Relaxed structures: Pm-3m LaAlO3(110) on Pnma NdGaO3(100)

2 cells of LaAlO3(110) on 1 of NdGaO3(100), with [1-10] along [001]; the film is strained by +2.1% and +1.6% in the plane and −0.8% along its normal. The learned potential PET-MAD placed the film on the substrate, for up to three pairs of terminations. DFT then relaxed up to 6 Å on each side of the interface, with the rest of the substrate held and the rest of the film rigid, and the same atoms of each slab alone.

The interface (14 Al, 14 Ga, 14 La, 14 Nd and 84 O atoms), relaxed in r2SCAN+rVV10:
140
Lattice="5.4229 0 0 0 7.7085 0 0 0 50.4" pbc="T T F"
O 1.984 3.812 6.587
O 3.697 0.007 6.667
O 5.233 5.607 7.539
O 0.142 1.932 7.568
Ga 0.359 3.797 7.584
Nd 2.819 5.686 7.629
Ga 5.248 0.01 7.687
Nd 2.759 1.866 7.732
O 1.468 7.464 8.647
O 4.043 3.631 9.083
O 1.304 4.028 9.181
O 4.267 0.162 9.344
Nd 0.033 5.751 10.242
O 2.339 1.871 10.339
O 2.999 5.784 10.441
Ga 2.711 0.015 10.483
Nd 5.378 1.989 10.548
Ga 2.691 3.796 10.465
O 1.136 7.416 11.601
O 1.176 4.145 11.722
O 3.857 0.33 12.059
O 3.857 3.524 12.059
Nd 2.655 5.781 12.975
O 0.434 1.927 13.124
Ga 0 0 13.219
Ga 0 3.854 13.219
O 4.989 5.781 13.313
Nd 2.768 1.927 13.463
O 1.566 4.184 14.379
O 1.566 7.379 14.379
O 4.277 0.33 14.81
O 4.277 3.524 14.81
Nd 0.056 5.781 15.726
O 2.278 1.927 15.876
Ga 2.712 0 15.97
Ga 2.712 3.854 15.97
O 3.145 5.781 16.065
Nd 5.367 1.927 16.214
O 1.146 4.184 17.13
O 1.146 7.379 17.13
O 3.857 0.33 17.561
O 3.857 3.524 17.561
Nd 2.655 5.781 18.478
O 0.434 1.927 18.627
Ga 0 0 18.721
Ga 0 3.854 18.721
O 4.989 5.781 18.816
Nd 2.768 1.927 18.965
O 1.566 4.184 19.881
O 1.566 7.379 19.881
O 4.276 0.328 20.292
O 4.276 3.526 20.292
Nd 0.06 5.781 21.252
O 2.282 1.927 21.391
Ga 2.72 3.869 21.463
Ga 2.72 7.693 21.463
O 3.148 5.781 21.587
Nd 5.365 1.927 21.692
O 1.185 4.178 22.66
O 1.187 7.382 22.662
O 3.893 0.335 22.993
O 3.891 3.519 22.995
Nd 2.653 5.78 24.07
O 0.383 1.926 24.162
Ga 5.405 3.875 24.193
Ga 5.404 7.684 24.193
O 5.014 5.78 24.276
Nd 2.746 1.926 24.365
O 1.499 4.096 25.443
O 1.494 7.463 25.446
O 4.133 0.261 25.662
O 4.137 3.59 25.666
La 0.015 5.779 26.847
O 2.453 1.925 26.882
La 5.417 1.924 26.945
Al 2.726 3.877 26.888
O 2.979 5.779 26.907
Al 2.726 7.681 26.888
O 1.306 4.006 28.149
O 1.311 7.552 28.153
O 4.015 0.141 28.27
O 4.01 3.708 28.274
O 0.154 1.925 29.535
Al 5.419 3.862 29.538
La 2.717 5.778 29.536
O 5.278 5.779 29.547
Al 5.42 7.695 29.538
La 2.72 1.924 29.558
O 1.384 3.909 30.834
O 1.381 7.648 30.836
O 4.099 0.057 30.891
O 4.102 3.792 30.893
La 0.004 1.925 32.19
O 2.716 1.925 32.19
Al 2.716 3.852 32.19
La 0.004 5.779 32.19
O 2.716 5.779 32.19
Al 2.716 7.706 32.19
O 1.36 3.852 33.514
O 4.072 3.852 33.514
O 1.36 7.706 33.514
O 4.072 7.706 33.514
O 0.004 1.925 34.839
La 2.716 1.925 34.839
Al 0.004 3.852 34.839
O 0.004 5.779 34.839
La 2.716 5.779 34.839
Al 0.004 7.706 34.839
O 1.36 3.852 36.163
O 4.072 3.852 36.163
O 1.36 7.706 36.163
O 4.072 7.706 36.163
La 0.004 1.925 37.488
O 2.716 1.925 37.488
Al 2.716 3.852 37.488
La 0.004 5.779 37.488
O 2.716 5.779 37.488
Al 2.716 7.706 37.488
O 1.27 3.849 38.719
O 1.27 7.704 38.719
O 4.004 3.851 38.884
O 4.004 7.705 38.884
La 2.75 1.929 40.12
O 5.401 1.924 40.146
Al 0.005 3.851 40.141
La 2.75 5.783 40.12
O 5.401 5.778 40.146
Al 0.005 7.705 40.141
O 1.494 3.85 41.25
O 1.494 7.704 41.25
O 4.164 3.85 41.651
O 4.164 7.704 41.651
Al 2.562 3.852 42.702
Al 2.562 7.706 42.702
La 0.105 1.928 42.838
O 2.814 1.922 42.819
La 0.105 5.782 42.838
O 2.814 5.777 42.819
O 1.066 3.852 43.778
O 1.066 7.706 43.778

The strained slab of Pm-3m LaAlO3(110) alone (14 Al, 14 La and 42 O atoms), relaxed in r2SCAN+rVV10:
70
Lattice="5.4229 0 0 0 7.7085 0 0 0 32" pbc="T T F"
O 1.075 3.852 7.062
O 1.076 7.703 7.062
La 0.093 1.922 7.975
O 2.807 1.923 8.023
La 0.091 5.777 7.978
O 2.817 5.778 8.023
Al 2.558 3.851 8.134
Al 2.558 7.703 8.135
O 4.173 0 9.16
O 4.173 3.847 9.16
O 1.504 3.855 9.591
O 1.503 7.701 9.591
La 2.749 1.923 10.709
O 5.399 1.924 10.677
Al 0.004 3.85 10.69
La 2.747 5.777 10.713
O 5.39 5.778 10.676
Al 0.004 7.705 10.69
O 3.987 3.849 11.936
O 3.988 7.707 11.937
O 1.256 3.853 12.117
O 1.257 7.702 12.117
La 0.001 1.923 13.351
O 2.712 1.923 13.351
Al 2.712 3.85 13.351
La 0.001 5.777 13.351
O 2.712 5.777 13.351
Al 2.712 7.704 13.351
O 1.357 3.85 14.676
O 4.068 3.85 14.676
O 1.357 7.704 14.676
O 4.068 7.704 14.676
O 0.001 1.923 16
La 2.712 1.923 16
Al 0.001 3.85 16
O 0.001 5.777 16
La 2.712 5.777 16
Al 0.001 7.704 16
O 1.357 3.85 17.325
O 4.068 3.85 17.325
O 1.357 7.704 17.325
O 4.068 7.704 17.325
La 0.001 1.923 18.65
O 2.712 1.923 18.65
Al 2.712 3.85 18.65
La 0.001 5.777 18.65
O 2.712 5.777 18.65
Al 2.712 7.704 18.65
O 1.266 3.848 19.881
O 1.266 7.702 19.881
O 4 3.849 20.046
O 4 7.703 20.046
La 2.747 1.927 21.282
O 5.398 1.922 21.307
Al 0.002 3.85 21.303
La 2.747 5.782 21.282
O 5.398 5.777 21.307
Al 0.002 7.704 21.303
O 1.491 3.848 22.411
O 1.491 7.702 22.411
O 4.161 3.849 22.813
O 4.161 7.703 22.813
Al 2.558 3.85 23.864
Al 2.558 7.704 23.864
La 0.102 1.927 24
O 2.81 1.921 23.98
La 0.102 5.781 24
O 2.81 5.775 23.98
O 1.063 3.85 24.939
O 1.063 7.704 24.939

The interface (14 Al, 14 Ga, 14 La, 14 Nd and 84 O atoms), relaxed in r2SCAN+rVV10:
140
Lattice="5.4229 0 0 0 7.7085 0 0 0 50.4" pbc="T T F"
O 3.695 0.085 6.626
O 3.692 3.769 6.627
Nd 2.808 5.783 7.414
O 0.37 1.927 7.457
O 5.293 5.778 7.582
Ga 5.269 0.076 7.673
Nd 2.745 1.929 7.723
Ga 5.268 3.779 7.673
O 1.51 4.078 8.74
O 1.508 7.485 8.737
O 4.273 0.235 9.3
O 4.271 3.616 9.298
Nd 0.085 5.78 10.138
O 2.347 1.927 10.317
Ga 2.688 0.025 10.388
Ga 2.687 3.83 10.388
O 3.027 5.781 10.383
Nd 5.381 1.927 10.626
O 1.156 4.146 11.589
O 1.156 7.415 11.589
O 3.857 0.33 12.021
O 3.857 3.524 12.021
Nd 2.655 5.781 12.937
O 0.434 1.927 13.087
Ga 0 0 13.181
Ga 0 3.854 13.181
O 4.989 5.781 13.276
Nd 2.768 1.927 13.425
O 1.566 4.184 14.341
O 1.566 7.379 14.341
O 4.277 0.33 14.773
O 4.277 3.524 14.773
Nd 0.056 5.781 15.689
O 2.278 1.927 15.838
Ga 2.712 0 15.932
Ga 2.712 3.854 15.932
O 3.145 5.781 16.027
Nd 5.367 1.927 16.176
O 1.146 4.184 17.092
O 1.146 7.379 17.092
O 3.857 0.33 17.524
O 3.857 3.524 17.524
Nd 2.655 5.781 18.44
O 0.434 1.927 18.589
Ga 0 0 18.684
Ga 0 3.854 18.684
O 4.989 5.781 18.778
Nd 2.768 1.927 18.927
O 1.566 4.184 19.843
O 1.566 7.379 19.843
O 4.276 0.328 20.254
O 4.276 3.526 20.254
Nd 0.06 5.781 21.215
O 2.283 1.927 21.353
Ga 2.72 3.869 21.425
Ga 2.721 7.693 21.425
O 3.149 5.781 21.547
Nd 5.365 1.927 21.652
O 1.185 4.179 22.623
O 1.187 7.383 22.624
O 3.894 0.336 22.953
O 3.893 3.518 22.954
Nd 2.654 5.781 24.033
O 0.384 1.927 24.123
Ga 5.405 3.876 24.154
O 5.015 5.781 24.235
Ga 5.405 7.686 24.154
Nd 2.747 1.927 24.325
O 1.497 4.098 25.405
O 1.495 7.464 25.407
O 4.133 0.262 25.622
O 4.135 3.591 25.624
O 2.453 1.926 26.842
Al 2.727 3.877 26.848
La 0.015 5.78 26.809
Al 2.727 7.683 26.848
La 5.418 1.926 26.905
O 2.979 5.78 26.866
O 1.31 4.008 28.111
O 1.312 7.553 28.113
O 4.016 0.143 28.229
O 4.014 3.71 28.231
O 0.155 1.926 29.495
La 2.721 1.926 29.519
Al 5.42 3.864 29.498
La 2.717 5.78 29.497
O 5.279 5.78 29.507
Al 5.42 7.697 29.498
O 1.382 3.911 30.796
O 1.381 7.65 30.797
O 4.098 0.058 30.85
O 4.1 3.794 30.851
La 0.005 1.926 32.15
O 2.716 1.926 32.15
Al 2.716 3.853 32.15
La 0.005 5.78 32.15
O 2.716 5.78 32.15
Al 2.716 7.707 32.15
O 1.361 3.853 33.475
O 4.072 3.853 33.475
O 1.361 7.707 33.475
O 4.072 7.707 33.475
O 0.005 1.926 34.799
La 2.716 1.926 34.799
Al 0.005 3.853 34.799
O 0.005 5.78 34.799
La 2.716 5.78 34.799
Al 0.005 7.707 34.799
O 1.361 3.853 36.124
O 4.072 3.853 36.124
O 1.361 7.707 36.124
O 4.072 7.707 36.124
La 0.005 1.926 37.449
O 2.716 1.926 37.449
Al 2.716 3.853 37.449
La 0.005 5.78 37.449
O 2.716 5.78 37.449
Al 2.716 7.707 37.449
O 4.162 3.851 38.679
O 4.162 7.705 38.679
O 1.428 3.852 38.845
O 1.428 7.706 38.845
O 0.031 1.925 40.106
La 2.682 1.931 40.081
Al 0.004 3.853 40.102
O 0.031 5.78 40.106
La 2.682 5.785 40.081
Al 0.004 7.707 40.102
O 3.938 3.851 41.21
O 3.938 7.705 41.21
O 1.268 3.852 41.612
O 1.268 7.706 41.612
Al 2.87 3.853 42.663
Al 2.87 7.707 42.663
O 2.619 1.924 42.779
La 5.327 1.93 42.799
O 2.619 5.778 42.779
La 5.327 5.784 42.799
O 4.366 3.853 43.738
O 4.366 7.707 43.738
